Relaxed structures: Ba4RhO6

One point defect at a time was put into Ba4RhO6: O vacancy (next to 2 Rh); O vacancy (next to 1 Rh); O vacancy (next to 6 Ba). The perfect cell has 33 atoms. Its lattice was held, and the atoms relaxed.

Ba4RhO6 (I4/mmm), relaxed in r2SCAN:
{"group": "I4/mmm", "cell": {"a": 3.983, "c": 24.239}, "sites": [["Ba", "4e", 0, 0, 0.194], ["Ba", "4e", 0, 0, 0.4208], ["O", "4c", 0, 0.5, 0], ["O", "4e", 0, 0, 0.0845], ["O", "4e", 0, 0, 0.3053], ["Rh", "2a", 0, 0, 0]]}

Ba4RhO6 (I4/mmm), relaxed in PBEsol:
{"group": "I4/mmm", "cell": {"a": 3.956, "c": 23.922}, "sites": [["Ba", "4e", 0, 0, 0.194], ["Ba", "4e", 0, 0, 0.4207], ["O", "4c", 0, 0.5, 0], ["O", "4e", 0, 0, 0.0851], ["O", "4e", 0, 0, 0.3053], ["Rh", "2a", 0, 0, 0]]}

A neutral O vacancy (next to 2 Rh) in Ba4RhO6 (I4/mmm), 33-atom cell, relaxed in r2SCAN:
{"group": "C2/m", "cell": {"a": 5.634, "b": 24.239, "c": 8.907, "beta": 108.43}, "sites": [["Ba", "4g", 0, 0.079, 0], ["Ba", "4g", 0, 0.3057, 0], ["Ba", "8j", 0.1723, 0.1941, 0.3332], ["Ba", "8j", 0.1804, 0.4192, 0.3307], ["O", "2c", 0, 0, 0.5], ["O", "4g", 0, 0.1943, 0], ["O", "4g", 0, 0.4148, 0], ["O", "4i", 0.1255, 0.5, 0.8127], ["O", "4i", 0.1509, 0, 0.8454], ["O", "8j", 0.1746, 0.3049, 0.3324], ["O", "8j", 0.1887, 0.0844, 0.3403], ["Rh", "2b", 0, 0.5, 0], ["Rh", "4i", 0.1801, 0, 0.3374]]}

A neutral O vacancy (next to 2 Rh) in Ba4RhO6 (I4/mmm), 33-atom cell, relaxed in PBEsol:
{"group": "C2/m", "cell": {"a": 5.594, "b": 23.922, "c": 8.845, "beta": 108.43}, "sites": [["Ba", "4h", 0, 0.1943, 0.5], ["Ba", "4h", 0, 0.4212, 0.5], ["Ba", "8j", 0.172, 0.306, 0.8332], ["Ba", "8j", 0.18, 0.0808, 0.8312], ["O", "2b", 0, 0.5, 0], ["O", "4h", 0, 0.0856, 0.5], ["O", "4h", 0, 0.3059, 0.5], ["O", "4i", 0.1255, 0, 0.3126], ["O", "4i", 0.1524, 0.5, 0.3457], ["O", "8j", 0.175, 0.1951, 0.8322], ["O", "8j", 0.1901, 0.4152, 0.8411], ["Rh", "2c", 0, 0, 0.5], ["Rh", "4i", 0.1828, 0.5, 0.8396]]}

A neutral O vacancy (next to 1 Rh) in Ba4RhO6 (I4/mmm), 33-atom cell, relaxed in r2SCAN:
32
Lattice="3.9835 -3.9835 0 3.9835 7.967 0 -1.9917 1.9917 12.1195" pbc="T T T"
O 3.994 2.033 0.195
O 2.033 3.994 0.195
O 5.934 3.973 0.195
O 3.973 5.934 0.195
Ba 2.096 -1.888 1.876
Ba 1.888 1.888 1.876
Ba 5.975 1.992 1.917
O 0.002 0.002 2.096
O 3.982 -0.002 2.096
Ba 0.003 0.003 4.691
Ba 3.981 -0.003 4.691
O 2.053 2.053 4.682
O 5.914 5.914 4.682
O 1.992 5.975 4.667
Ba 3.983 3.983 4.831
O 3.983 3.983 7.295
Ba 2.014 -1.97 7.437
O 0.012 0.012 7.382
O 3.972 -0.012 7.382
Ba 1.97 1.97 7.437
Ba 1.992 5.975 7.381
O 1.992 5.975 9.893
O 2.049 2.049 10.022
O 5.918 5.918 10.022
Ba 0.029 0.029 10.223
Ba -0.029 3.954 10.223
Ba 3.983 3.983 10.22
Rh 1.992 5.975 11.878
O 1.992 0 12.038
O 0 1.992 12.038
Rh 2.028 2.028 12.107
Rh 5.939 5.939 12.107

A neutral O vacancy (next to 1 Rh) in Ba4RhO6 (I4/mmm), 33-atom cell, relaxed in PBEsol:
32
Lattice="3.9556 -3.9556 0 3.9556 7.9111 0 -1.9778 1.9778 11.9608" pbc="T T T"
O 3.965 2.019 0.214
O 5.892 3.946 0.214
O 2.019 3.965 0.214
O 3.946 5.892 0.214
Ba 2.082 -1.873 1.853
Ba 1.873 1.873 1.853
Ba 5.933 1.978 1.905
O 0.007 0.007 2.08
O 3.949 -0.007 2.08
Ba 0.003 0.003 4.633
Ba 3.953 -0.003 4.633
O 2.042 2.042 4.619
O 1.978 5.933 4.606
O 5.869 5.869 4.619
Ba 3.956 3.956 4.758
O 3.956 3.956 7.194
Ba 1.999 -1.957 7.34
O 0.018 0.018 7.286
O 3.938 -0.018 7.286
Ba 1.957 1.957 7.34
Ba 1.978 5.933 7.276
O 1.978 5.933 9.735
O 2.039 2.039 9.885
O 5.872 5.872 9.885
Ba 0.022 0.022 10.081
Ba -0.022 3.934 10.081
Ba 3.956 3.956 10.087
Rh 1.978 5.933 11.723
O 1.978 0 11.85
O 0 1.978 11.85
Rh 2.016 2.016 11.953
Rh 5.895 5.895 11.953

A neutral O vacancy (next to 6 Ba) in Ba4RhO6 (I4/mmm), 33-atom cell, relaxed in r2SCAN:
32
Lattice="3.9835 -3.9835 0 3.9835 7.967 0 -1.9917 1.9917 12.1195" pbc="T T T"
O 5.975 0.028 0.017
O 4.011 1.992 0.017
O 5.975 3.956 0.017
O 3.956 5.975 0.017
Ba 2.004 -1.979 1.847
Ba 1.979 1.979 1.847
Ba 5.975 1.992 1.862
O 0.006 0.006 2.069
O 3.977 -0.006 2.069
O 3.983 3.983 2.082
Ba 3.983 3.983 4.503
Ba 4.006 0.022 4.63
Ba 3.961 7.945 4.63
O 2.048 2.048 4.825
O 5.919 5.919 4.825
O 1.992 5.975 4.867
Ba 2.144 -1.84 7.445
O 4.008 0.024 7.381
Ba 1.84 1.84 7.445
O 3.959 7.943 7.381
Ba 1.992 5.975 7.456
O 2.004 2.004 10.002
O 1.992 5.975 10.006
O 5.963 5.963 10.002
Ba 0.008 3.992 10.269
Ba 3.975 7.959 10.269
Ba 3.983 3.983 10.353
Rh 1.993 -1.99 12.103
O 1.992 0 12.094
O 0 1.992 12.094
Rh 1.99 1.99 12.103
Rh 1.992 5.975 12.101

A neutral O vacancy (next to 6 Ba) in Ba4RhO6 (I4/mmm), 33-atom cell, relaxed in PBEsol:
32
Lattice="3.9556 -3.9556 0 3.9556 7.9111 0 -1.9778 1.9778 11.9608" pbc="T T T"
O 3.988 1.975 0.086
O 5.936 3.924 0.086
O 1.975 3.988 0.086
O 3.924 5.936 0.086
Ba 1.991 -1.964 1.823
Ba 1.964 1.964 1.823
Ba 5.933 1.978 1.878
O 0.033 0.033 2.045
O 3.922 -0.033 2.045
O 3.956 3.956 2.076
Ba 3.956 3.956 4.466
Ba 3.973 0.017 4.572
Ba 3.938 7.894 4.572
O 2.031 2.031 4.742
O 5.88 5.88 4.742
O 1.978 5.933 4.801
Ba 2.118 -1.838 7.34
O 3.97 0.015 7.279
Ba 1.838 1.838 7.34
O 3.941 7.897 7.279
Ba 1.978 5.933 7.351
O 2.013 2.013 9.86
O 1.978 5.933 9.877
O 5.898 5.898 9.86
Ba 0.021 3.977 10.108
Ba 3.934 7.89 10.108
Ba 3.956 3.956 10.245
O 1.978 0 11.813
O 0 1.978 11.813
Rh 1.984 -1.972 11.945
Rh 1.972 1.972 11.945
Rh 1.978 5.933 11.939
